Relaxed surfaces of CsLiSn2 (P-1)

Miller indices refer to the conventional cell with roughly a = 7.0 Å, b = 10.9 Å, c = 14.9 Å, alpha = 92.3°, beta = 91.6°, gamma = 89.4°. A slab's termination, or an adsorbate's site, needn't be the most stable one. Unless it was free, the lattice is the bulk crystal's, which may come from another functional.

A (001) slab (8 Cs, 8 Li and 16 Sn atoms), relaxed in r2SCAN+rVV10 with the first 10 atoms held:
32
Lattice="7.002 0 0 0.1104 10.9062 0 0 0 31.2814" pbc="T T F"
Sn 5.67 9.192 12.815
Sn 0.674 7.015 13.001
Sn 4.604 2.422 13.472
Cs 1.722 10.328 14.8
Cs 1.632 4.049 15.592
Cs 5.07 6.259 15.689
Cs 5.091 10.886 16.482
Sn 2.098 7.886 17.81
Sn 6.029 3.293 18.28
Sn 1.032 1.116 18.467
Cs 4.592 10.063 8.803
Cs 1.913 5.359 9.082
Sn 4.537 2.65 10.461
Sn 5.929 7.099 10.667
Sn 1.044 9.225 10.975
Li 6.61 0.934 11.788
Li 3.467 0.133 11.93
Sn 1.998 2.497 11.973
Li 6.572 4.313 12.007
Li 3.35 7.706 12.009
Sn 3.671 4.862 12.244
Sn 3.032 5.446 19.038
Li 3.352 2.602 19.272
Li 0.131 5.995 19.274
Sn 4.704 7.811 19.309
Li 3.236 10.175 19.352
Li 7.095 9.374 19.493
Sn 5.659 1.083 20.306
Sn 0.773 3.209 20.614
Sn 2.165 7.658 20.82
Cs 4.79 4.949 22.2
Cs 2.111 0.245 22.478

A (010) slab (8 Cs, 8 Li and 16 Sn atoms), relaxed in r2SCAN+rVV10 with the first 12 atoms held:
32
Lattice="7.002 0 0 0.41 14.941 0 0 0 26.3508" pbc="T T F"
Sn 6.08 10.674 11.648
Sn 1.461 12.468 11.604
Li 0.516 4.071 12.13
Cs 5.386 0.383 12.173
Cs 2.132 8.736 12.863
Li 3.593 3.989 12.982
Li 4.039 11.825 13.369
Cs 5.501 7.078 13.488
Cs 1.837 0.491 14.178
Li 7.117 11.743 14.221
Sn 6.172 3.346 14.746
Sn 1.553 5.14 14.703
Sn 3.301 3.89 8.169
Cs 2.747 14.559 8.266
Cs 5.267 7.716 8.685
Li 0.521 3.904 9.129
Sn 6.426 12.681 9.432
Sn 1.116 10.347 9.498
Li 3.782 11.451 10.253
Sn 5.023 4.092 10.511
Sn 2.491 5.581 10.502
Sn 2.541 2.556 10.73
Sn 5.092 13.258 15.621
Sn 5.142 10.233 15.848
Sn 2.609 11.722 15.84
Li 3.851 4.363 16.098
Sn 1.207 3.133 16.919
Sn 6.517 5.468 16.853
Li 7.112 11.91 17.222
Cs 2.366 8.098 17.666
Cs 4.885 1.256 18.085
Sn 4.332 11.925 18.182

A (11-1) slab (16 Cs, 16 Li and 32 Sn atoms), relaxed in r2SCAN+rVV10 with the first 28 atoms held:
64
Lattice="12.9011 0 0 -4.0271 15.8262 0 0 0 26.9517" pbc="T T F"
Sn 9.553 12.16 11.446
Cs 9.234 1.315 11.589
Sn -1.481 14.461 11.579
Li 6.971 13.439 11.825
Sn 2.125 5.612 11.94
Sn 4.137 13.222 11.887
Cs 3.953 2.343 12.133
Sn -0.295 3.878 12.069
Cs 7.811 8.562 12.271
Sn 7.233 4.613 12.432
Li 10.138 5.475 12.386
Cs 2.582 9.619 12.595
Li 1.278 13.592 12.868
Li 4.718 5.936 13.178
Li -3.325 13.82 13.774
Li 0.116 6.163 14.084
Cs -1.189 10.136 14.356
Sn 7.062 15.143 14.52
Li 4.157 14.28 14.565
Cs 6.483 11.193 14.681
Cs 1.467 1.587 14.819
Sn 5.715 0.051 14.883
Sn -0.732 14.144 15.012
Li 7.324 6.317 15.127
Sn 10.158 6.534 15.065
Cs 9.087 2.614 15.363
Sn 2.874 5.295 15.373
Sn 4.742 7.596 15.506
Li 0.577 12.011 8.604
Cs 2.928 8.206 8.714
Cs 10.232 9.03 8.933
Sn -2.053 13.11 8.942
Li 7.927 12.487 9.131
Cs 1.596 15.53 9.171
Sn 3.214 12.141 9.287
Sn 5.458 13.955 9.315
Cs -0.033 0.639 9.395
Sn 0.899 4.648 9.398
Li 3.736 4.574 9.485
Li 11.095 4.798 9.661
Sn 6.51 3.452 9.763
Sn 8.5 5.518 9.856
Sn 5.785 6.242 10.374
Sn 5.629 11.108 10.383
Sn -0.337 6.806 11.112
Sn -0.505 11.74 11.128
Sn 1.899 8.015 15.824
Sn 1.731 12.95 15.839
Sn 8.666 8.647 16.568
Sn 8.51 13.514 16.578
Sn 5.795 14.237 17.096
Sn 11.812 0.477 17.189
Li 3.2 14.957 17.29
Li -2.342 15.182 17.466
Cs 5.453 3.291 17.557
Sn 8.837 5.801 17.637
Sn 0.494 15.107 17.554
Sn -1.821 7.615 17.665
Cs -0.203 4.226 17.78
Li 6.368 7.269 17.821
Sn 3.446 6.646 18.01
Cs 4.062 10.725 18.018
Cs -1.535 11.549 18.237
Li 0.816 7.745 18.347

A (101) slab (16 Cs, 16 Li and 32 Sn atoms), relaxed in r2SCAN+rVV10 with the first 28 atoms held:
64
Lattice="10.9067 0 0 -0.6732 16.6649 0 0 0 28.2664" pbc="T T F"
Sn 9.249 1.677 11.782
Sn 7.786 10.429 12.184
Li 0.966 0.364 12.258
Li 4.377 0.452 12.273
Sn 5.507 8.511 12.272
Cs 6.31 4.505 12.548
Li 10.289 8.819 12.537
Cs 0.419 12.779 12.528
Li 2.637 8.456 12.62
Cs 0.03 5.227 12.877
Cs 5.311 13.442 13.026
Sn 8.628 15.676 13.119
Sn 7.092 0.943 13.681
Sn 7.901 7.939 13.804
Sn 1.872 16.057 14.462
Sn 3.354 6.388 14.585
Sn 1.145 8.32 15.148
Cs 4.462 10.553 15.24
Cs 10.416 2.104 15.389
Li 7.136 15.539 15.646
Cs 4.136 2.825 15.718
Cs 9.354 11.217 15.738
Li -0.516 15.177 15.73
Li 6.069 6.879 15.994
Li 9.48 6.967 16.009
Sn 4.266 15.484 15.994
Sn 1.987 13.567 16.083
Sn 1.197 5.654 16.485
Cs -0.252 6.261 8.154
Sn 3.159 9.75 8.167
Sn 2.22 3.078 8.476
Cs 3.956 14.114 8.556
Sn 0.96 11.514 8.867
Cs 9.615 14.83 9.144
Cs 4.292 6.222 9.28
Sn 4.746 2.183 9.493
Li 7.431 1.876 9.631
Sn 2.506 0.385 9.759
Li 9.573 10.055 9.911
Li 5.719 10.039 9.961
Li 0.303 2.164 10.071
Sn 1.27 8.917 10.27
Sn 7.928 7.711 10.831
Sn 3.151 11.067 10.849
Sn 6.575 16.202 11.096
Sn 2.729 2.855 11.497
Sn 7.718 4.475 16.77
Sn 3.198 7.793 17.17
Sn 6.622 12.928 17.418
Sn 1.845 16.285 17.435
Sn 8.503 15.078 17.996
Li 10.143 5.167 18.195
Li 4.054 13.956 18.305
Li 0.2 13.941 18.355
Sn 7.941 6.946 18.507
Li 3.015 5.455 18.635
Sn 5.7 5.148 18.773
Cs 6.154 1.109 18.987
Cs 0.158 9.165 19.122
Sn 8.813 12.482 19.399
Cs 5.817 9.881 19.711
Sn 8.226 4.253 19.79
Cs 10.698 1.07 20.112
Sn 6.614 14.245 20.099

A (111) slab (16 Cs, 16 Li and 32 Sn atoms), relaxed in r2SCAN+rVV10 with the first 26 atoms held:
64
Lattice="12.9011 0 0 3.4537 16.317 0 0 0 26.7974" pbc="T T F"
Cs 14.082 10.344 11.412
Cs 11.712 2.966 11.51
Sn 6.946 14.184 11.742
Sn 4.137 6.907 11.821
Li 6.971 7.107 11.924
Sn 14.739 15.25 12.067
Sn 8.749 0.363 12.157
Li 9.851 14.844 12.299
Sn 11.42 8.02 12.444
Cs 6.483 3.515 12.47
Cs 8.801 10.721 12.511
Li 14.179 6.505 12.79
Li 4.432 14.638 13.192
Li 9.576 6.051 13.606
Li 12.73 14.184 14.008
Cs 4.071 0.857 14.328
Cs 5.207 9.968 14.286
Sn 15.489 12.669 14.353
Li 4.157 5.845 14.498
Sn 1.805 4.009 14.64
Sn 12.17 5.439 14.73
Li 7.037 13.582 14.873
Sn 9.871 13.782 14.977
Sn 7.062 6.505 15.055
Cs 11.743 1.406 15.288
Cs 12.827 10.345 15.386
Li 13.469 8.084 8.38
Cs 8.314 3.586 8.453
Cs 9.211 12.617 8.753
Sn 6.209 15.16 8.984
Sn 3.226 7.975 9.207
Li 7.973 8.08 9.231
Sn 5.595 6.376 9.275
Sn 13.499 16.271 9.477
Cs 2.674 3.894 9.633
Sn 10.83 8.79 9.607
Cs 3.771 12.479 9.647
Li 3.421 16.069 9.591
Li 10.779 16.083 9.798
Sn 12.427 6.357 10.263
Sn 4.754 0.32 10.476
Sn 5.561 9.155 10.453
Sn 9.586 6.365 10.801
Sn 12.377 13.917 10.911
Sn 2.013 0.437 11.364
Sn 8.541 3.935 15.434
Sn 1.631 6.772 15.887
Sn 4.422 14.324 15.997
Sn 5.8 4.052 16.321
Sn 8.447 11.534 16.344
Sn 14.482 14.332 16.535
Li 3.228 4.606 17
Cs 7.88 0.478 17.165
Li 10.587 4.62 17.206
Cs 10.237 8.21 17.151
Sn 3.177 11.899 17.19
Sn 13.409 4.418 17.32
Sn 8.413 14.313 17.523
Li 6.035 12.609 17.566
Sn 10.781 12.714 17.591
Sn 7.798 5.529 17.813
Cs 4.797 8.072 18.044
Cs 2.24 0.786 18.344
Li 13.44 12.605 18.418

A (10-1) slab (16 Cs, 16 Li and 32 Sn atoms), relaxed in r2SCAN+rVV10 with the first 28 atoms held:
64
Lattice="10.9067 0 0 -0.5315 16.3219 0 0 0 28.6406" pbc="T T F"
Sn 7.198 4.659 12.245
Sn 7.977 12.457 12.273
Li 4.377 6.09 12.398
Li 0.966 6.022 12.456
Li 10.36 14.476 12.54
Sn 5.578 14.076 12.608
Cs 9.956 2.149 12.745
Cs 4.136 10.257 12.778
Cs 5.064 1.342 12.937
Sn 7.092 7.487 12.921
Li 2.708 14.309 12.873
Cs 10.416 9.542 13.122
Sn 9.301 5.819 14.046
Sn 7.972 14.887 14.027
Sn 2.545 7.095 14.613
Sn 1.216 16.163 14.594
Cs 0.101 12.44 15.519
Cs 5.984 4.319 15.704
Sn 3.425 14.495 15.719
Li 7.809 7.674 15.768
Cs 1.092 3.511 15.895
Cs 6.381 11.726 15.863
Sn 4.939 7.906 16.033
Li 0.157 7.506 16.1
Li 6.14 15.892 16.243
Li 9.551 15.96 16.184
Sn 3.851 1.001 16.395
Sn 2.54 9.525 16.368
Sn 2.259 4.359 8.144
Sn 0.919 13.143 8.247
Cs 0.438 9.279 8.591
Cs 5.442 1.091 8.686
Cs 0.546 0.701 8.899
Sn 3.315 11.811 9.207
Cs 5.945 8.737 9.36
Sn 4.768 4.725 9.513
Li 7.487 4.992 9.538
Li 0.251 5.107 9.822
Sn 2.779 14.62 9.941
Li 9.595 13.131 9.992
Li 5.605 13.401 9.972
Sn 2.676 6.632 10.069
Sn 9.216 6.548 11.124
Sn 7.8 15.26 11.059
Sn 2.53 3.806 11.157
Sn 1.22 12.442 11.185
Sn 8.518 1.855 17.483
Sn 9.297 9.54 17.456
Sn 1.301 15.434 17.517
Sn 2.717 6.723 17.582
Li 0.922 8.851 18.649
Sn 7.841 15.35 18.571
Sn 7.738 7.363 18.699
Li 4.912 8.582 18.668
Li 10.797 0.553 18.819
Li 3.562 0.668 19.103
Sn 6.28 0.935 19.128
Cs 4.572 13.246 19.281
Sn 7.202 10.172 19.434
Cs 10.503 4.959 19.741
Cs 5.607 4.569 19.955
Cs 10.079 12.703 20.05
Sn 9.598 8.84 20.394
Sn 8.789 1.301 20.496

A (001) slab (8 Cs, 8 Li and 16 Sn atoms), relaxed in r2SCAN+rVV10:
32
Lattice="7.002 0 0 0.1104 10.9062 0 0 0 31.2122" pbc="T T F"
Cs 5.982 6.334 8.679
Cs 4.696 0.207 9.02
Sn 2.36 8.019 10.213
Sn 6.225 3.291 10.764
Sn 1.137 1.093 10.976
Sn 3.118 5.515 11.471
Li 3.413 2.682 11.693
Sn 4.833 7.846 11.901
Li 0.223 9.424 11.87
Li 0.248 5.919 12.094
Li 3.295 10.286 12.118
Sn 5.725 1.089 12.727
Sn 0.869 3.125 13.149
Sn 2.231 7.767 13.245
Cs 4.727 4.373 14.726
Cs 1.314 0.345 15.589
Cs 4.979 9.364 15.623
Cs 1.566 5.337 16.486
Sn 4.062 1.943 17.967
Sn 5.423 6.584 18.063
Sn 0.567 8.62 18.485
Li 6.045 3.791 19.118
Li 3.108 10.33 19.094
Li 6.069 0.285 19.342
Sn 1.459 1.864 19.311
Li 2.879 7.028 19.519
Sn 3.174 4.195 19.741
Sn 5.156 8.617 20.236
Sn 0.067 6.418 20.448
Sn 3.932 1.691 20.999
Cs 1.597 9.503 22.193
Cs 0.311 3.376 22.534

A (01-2) slab (16 Cs, 16 Li and 32 Sn atoms), relaxed in r2SCAN+rVV10 with the first 20 atoms held:
64
Lattice="7.002 0 0 0.1892 25.9406 0 0 0 28.7505" pbc="T T F"
Sn 1.386 24.305 12.321
Sn 2.317 12.838 12.694
Sn 1.442 1.267 12.879
Li 3.941 25.535 13.085
Cs 5.391 3.339 13.848
Li 6.905 11.333 13.782
Cs 5.575 17.835 13.786
Sn 3.967 10.797 13.925
Sn 4.876 13.634 13.981
Sn 6.628 25.535 14.284
Sn 0.973 8.508 14.467
Sn 2.726 20.409 14.77
Sn 3.634 23.246 14.826
Cs 2.021 4.763 14.902
Cs 2.026 16.208 14.964
Li 0.697 22.71 14.969
Li 3.66 8.508 15.665
Sn 5.97 6.835 15.872
Sn 5.285 21.205 16.056
Sn 6.215 9.738 16.429
Sn 0.831 17.497 8.184
Cs 2.261 13.858 8.388
Sn 2.167 3.687 8.523
Sn 2.95 6.519 8.52
Li 0.068 5.541 8.812
Cs 2.809 25.85 9.036
Li 3.521 17.292 9.441
Sn 5.92 15.71 9.483
Sn 4.599 4.518 9.862
Sn 6.022 18.642 10.103
Li 0.095 2.998 10.53
Cs 1.639 9.565 10.697
Cs 2.191 20.47 10.797
Sn 2.009 5.376 11.103
Sn 1.121 16.782 11.124
Li 3.042 2.694 11.161
Sn 6.084 0.247 11.361
Sn 4.879 11.972 11.413
Li 3.925 14.9 11.489
Li 6.92 14.154 11.833
Cs 5.452 22.185 11.851
Cs 5.197 7.59 11.991
Cs 2.215 0.512 16.76
Cs 2.149 11.858 16.899
Li 0.681 19.889 16.918
Li 3.676 19.143 17.261
Sn 2.723 22.071 17.338
Sn 1.328 7.856 17.39
Sn 5.403 2.726 17.647
Li 4.37 5.408 17.589
Sn 6.481 17.261 17.626
Cs 5.41 13.573 17.954
Cs 5.962 24.478 18.053
Li 0.315 5.105 18.221
Sn 1.579 15.401 18.648
Sn 2.813 3.585 18.889
Li 4.08 16.751 19.309
Sn 1.681 18.333 19.267
Cs 4.792 8.193 19.715
Li 0.342 2.561 19.939
Sn 4.462 1.584 20.23
Sn 5.245 4.416 20.228
Cs 5.34 20.185 20.363
Sn 6.77 16.546 20.566

A (1-10) slab (16 Cs, 16 Li and 32 Sn atoms), relaxed in r2SCAN+rVV10 with the first 26 atoms held:
64
Lattice="13.0204 0 0 -0.7251 14.929 0 0 0 28.6093" pbc="T T F"
Cs 8.012 7.512 12.209
Li 11.764 11.255 12.199
Cs 1.059 14.914 12.27
Sn 9.211 2.511 12.431
Li 4.006 11.082 12.762
Cs 0.396 6.622 13.045
Cs 6.306 14.125 12.977
Sn 12.122 2.842 13.084
Sn 4.63 2.269 13.818
Sn 4.544 5.293 13.911
Sn 10.069 4.822 13.975
Li 8.902 11.167 14.055
Li 1.965 3.554 14.296
Li 1.135 11.369 14.313
Li 7.219 3.755 14.554
Sn 6.051 10.1 14.634
Sn 11.576 9.63 14.698
Sn 11.49 12.653 14.791
Sn 3.998 12.08 15.525
Cs 9.814 0.798 15.633
Cs 2.704 8.301 15.564
Li 12.114 3.84 15.847
Sn 6.91 12.412 16.178
Cs 2.041 0.008 16.34
Li 4.356 3.668 16.41
Cs 8.108 7.411 16.401
Sn 2.082 10.131 8.705
Li 5.023 11.198 8.692
Li 10.293 11.628 8.789
Sn 7.923 9.792 8.899
Sn 7.543 12.743 9.221
Cs 11.7 8.224 9.284
Cs 5.481 0.776 9.452
Sn 0.069 12.053 9.606
Cs 11.181 0.203 10.144
Sn 2.897 12.47 10.244
Li 8.283 4.042 10.292
Cs 4.304 7.466 10.326
Li 0.564 3.733 10.87
Sn 10.866 4.605 11.049
Sn 6.341 10.821 11.165
Sn 9.134 11.256 11.244
Sn 1.442 10.249 11.608
Sn 3.164 3.816 11.685
Sn 5.99 3.951 11.753
Sn 10.13 10.972 16.856
Sn -0.064 11.106 16.924
Sn 1.658 4.673 17.002
Sn 6.986 3.666 17.366
Sn 9.779 4.102 17.445
Sn 5.254 10.318 17.56
Li 2.535 11.19 17.739
Cs 11.816 7.456 18.283
Li 7.838 10.88 18.318
Sn 0.203 2.452 18.365
Cs 4.94 14.719 18.465
Sn 3.03 2.87 19.003
Cs 10.639 14.146 19.157
Cs 4.42 6.698 19.325
Sn 8.577 2.179 19.388
Sn 8.197 5.13 19.71
Li 5.827 3.294 19.82
Li 11.097 3.724 19.918
Sn 1.018 4.791 19.905

A (-112) slab (24 Cs, 24 Li and 48 Sn atoms), relaxed in r2SCAN+rVV10 with the first 50 atoms held:
96
Lattice="13.0204 0 0 -6.0958 18.9758 0 0 0 32.5492" pbc="T T F"
Sn -3.144 13.576 12.595
Li -0.906 5.785 12.804
Sn 2.381 13.246 12.936
Sn 1.601 7.102 13.198
Cs 7.031 0.36 13.419
Li 4.356 5.997 13.353
Cs 4.221 9.859 13.496
Sn 3.768 15.785 13.72
Sn 0.875 15.601 13.758
Sn 6.982 6.812 14.215
Sn 9.875 6.996 14.177
Cs 6.529 12.737 14.439
Cs 9.814 3.261 14.516
Li 6.393 16.599 14.582
Sn -3.872 15.494 14.737
Sn 8.369 9.35 14.999
Li -1.365 16.811 15.131
Sn 0.873 9.02 15.34
Cs 2.041 3.077 15.56
Sn 0.015 6.248 15.555
Cs -1.087 12.554 15.646
Sn 12.215 0.324 15.754
Sn 2.926 6.913 15.863
Li 3.531 17.677 16.095
Li -4.236 17.995 16.173
Li 5.79 8.221 16.376
Li -1.977 8.539 16.455
Sn 4.724 0.328 16.686
Sn 8.455 6.916 16.795
Cs 2.641 13.663 16.903
Sn 7.635 0.992 16.994
Cs 5.609 4.164 16.989
Sn 0.681 17.197 17.209
Li 2.919 9.405 17.419
Sn 6.206 16.866 17.551
Sn 5.426 10.722 17.812
Cs 10.856 3.98 18.033
Li 8.181 9.618 17.968
Cs 8.046 13.48 18.11
Sn 0.668 0.429 18.335
Sn 10.795 0.245 18.373
Sn -2.214 10.432 18.829
Sn 0.679 10.616 18.791
Cs 0.619 6.881 19.13
Cs -2.667 16.357 19.053
Li 3.293 1.243 19.196
Sn 6.049 0.139 19.352
Sn -0.827 12.971 19.613
Li 8.556 1.456 19.745
Sn 4.698 12.64 19.954
Sn 11.183 3.151 8.65
Li 8.544 4.072 8.765
Li 0.786 2.581 9.138
Cs 0.819 6.396 9.053
Sn 3.334 3.153 9.582
Sn 6.124 3.239 9.627
Cs -0.401 18.411 9.616
Sn 4.615 5.66 10.426
Cs 5.197 18.221 10.525
Sn 10.362 5.307 10.562
Cs 7.769 8.154 10.786
Sn 9.503 2.482 10.987
Sn 2.275 15.685 11.141
Sn -0.727 3.268 11.442
Li 4.96 14.581 11.591
Li -0.364 14.331 11.667
Li 2.074 4.53 11.837
Li 7.321 4.662 11.857
Sn 7.769 15.541 12.028
Sn -2.45 16.372 12.223
Sn 4.699 3.26 12.255
Cs -1.214 9.998 12.38
Cs 1.771 0.511 12.607
Cs 5.879 6.73 19.943
Cs 2.768 16.218 20.169
Sn 2.951 3.981 20.295
Sn 4.004 9.845 20.326
Sn 6.806 10.676 20.521
Li 0.329 2.579 20.692
Li 5.575 2.711 20.712
Li 1.918 11.885 20.883
Li -3.406 11.636 20.959
Sn 8.377 3.973 21.107
Sn -0.721 10.532 21.408
Sn 11.167 4.759 21.562
Cs 6.805 18.062 21.763
Sn 10.308 1.934 21.987
Cs 9.377 7.996 22.024
Sn 3.035 1.581 22.123
Sn 1.526 4.002 22.922
Cs 1.954 7.805 22.933
Sn 4.316 4.088 22.967
Li 6.863 4.66 23.411
Cs 6.831 0.845 23.496
Li -0.895 3.169 23.784
Sn 9.487 4.09 23.899

A (1-11) slab (16 Cs, 16 Li and 32 Sn atoms), relaxed in r2SCAN+rVV10 with the first 28 atoms held:
64
Lattice="13.0204 0 0 -4.5499 16.0458 0 0 0 27.0691" pbc="T T F"
Cs 8.012 6.686 11.602
Sn 3.085 11.946 11.631
Sn 6.245 10.379 11.684
Sn 9.138 10.505 11.823
Li 1.965 2.239 12.098
Cs 0.396 5.552 12.055
Sn 1.499 9.481 12.087
Sn 10.069 3.537 12.263
Cs 5.265 15.231 12.335
Li 7.219 2.332 12.412
Sn 4.544 3.998 12.376
Cs -2.509 14.238 12.705
Li -1.257 10.174 12.961
Li 4.006 9.808 13.422
Li 12.114 1.939 13.647
Li 4.356 1.572 14.108
Cs 1.059 13.554 14.364
Sn -1.444 7.748 14.693
Li 8.902 9.414 14.657
Cs 6.306 12.561 14.734
Sn 6.051 8.209 14.806
Sn 1.601 2.265 14.982
Cs 2.704 6.194 15.014
Li 1.135 9.507 14.971
Sn 6.982 1.241 15.246
Sn 9.875 1.367 15.385
Sn 8.486 15.846 15.438
Cs 8.108 5.06 15.467
Li 8.293 3.88 8.518
Cs -3.377 15.74 8.732
Li 0.535 3.645 8.978
Cs 2.203 14.883 9.133
Cs -1.277 8.359 9.186
Sn 7.855 9.924 9.205
Sn 2.153 10.4 9.315
Li 5.076 11.389 9.398
Sn 10.886 4.397 9.527
Sn 3.136 3.504 9.771
Sn 5.954 3.462 9.839
Cs 4.354 7.303 9.82
Li -2.584 11.72 9.822
Sn 9.488 1.796 9.873
Sn 7.689 12.675 10.389
Sn 12.176 2.034 10.844
Sn 0.174 11.905 10.867
Sn 4.51 1.235 11.125
Sn -1.41 10.511 15.944
Sn 3.945 9.712 16.225
Sn -1.624 15.887 16.202
Sn 3.881 15.117 16.68
Li 5.684 0.027 17.247
Cs -1.254 4.443 17.249
Sn 10.167 8.284 17.23
Sn 6.632 9.95 17.196
Sn -0.036 8.242 17.298
Sn 5.234 7.349 17.542
Li 11.044 0.357 17.671
Sn 0.947 1.346 17.754
Sn 8.266 1.822 17.864
Cs 4.377 3.387 17.883
Cs -3.653 12.909 17.937
Li 2.565 8.102 18.091
Cs 1.927 12.051 18.337
Li 7.827 7.866 18.551

A (-111) slab (16 Cs, 16 Li and 32 Sn atoms), relaxed in r2SCAN+rVV10 with the first 26 atoms held:
64
Lattice="13.0204 0 0 3.0998 16.0337 0 0 0 27.2422" pbc="T T F"
Sn 10.069 5.44 11.549
Cs 1.784 0.314 11.731
Cs 2.704 9.259 11.756
Sn 10.07 12.197 11.928
Sn 12.963 12.385 11.945
Sn 4.63 3.007 12.337
Li 1.965 4.377 12.312
Li 7.219 4.659 12.479
Cs 10.131 15.872 12.678
Sn 5.324 11.814 12.836
Cs 8.108 8.736 12.86
Li 2.568 12.917 13.004
Li 7.831 12.962 13.591
Li 12.114 5.211 13.651
Li 4.356 5.256 14.238
Sn 1.601 6.359 14.407
Cs 11.837 9.437 14.382
Cs 9.814 2.301 14.564
Li 12.726 13.514 14.764
Li 4.96 13.796 14.93
Sn 15.315 15.166 14.905
Sn 6.982 5.788 15.297
Sn 9.875 5.975 15.314
Cs 2.041 1.825 15.511
Cs 4.221 8.914 15.486
Sn 9.876 12.733 15.693
Li 8.314 3.31 8.558
Cs 5.536 0.035 8.807
Cs 7.768 7.276 8.935
Sn 10.891 4.106 8.973
Li 13.59 3.311 9.153
Li 14.144 11.923 9.532
Sn 11.448 13.193 9.499
Li 8.82 11.605 9.558
Cs 14.344 15.722 9.714
Sn 3.172 3.646 9.773
Sn 5.982 3.786 9.806
Cs 13.294 6.902 9.764
Sn 5.982 10.611 10.193
Sn 11.599 10.299 10.269
Sn 3.927 12.686 10.268
Sn 6.742 13.37 10.705
Sn 9.328 2.631 11.042
Sn 4.517 5.84 11.255
Sn 12.121 3.274 11.564
Sn 7.824 14.899 15.679
Sn 2.408 12.333 15.987
Sn 10.617 15.542 16.201
Sn 13.203 4.803 16.537
Sn 2.997 5.487 16.974
Sn 13.963 7.562 17.05
Sn 8.346 7.874 16.973
Sn 13.963 14.387 17.436
Cs 5.601 2.451 17.528
Cs 6.651 11.271 17.478
Sn 3.752 14.527 17.469
Sn 8.497 4.98 17.744
Li 5.801 6.25 17.71
Li 11.125 6.568 17.684
Li 6.355 14.862 18.089
Cs 12.177 10.897 18.308
Sn 9.054 14.067 18.27
Cs 11.309 2.104 18.435
Li 11.631 14.863 18.685
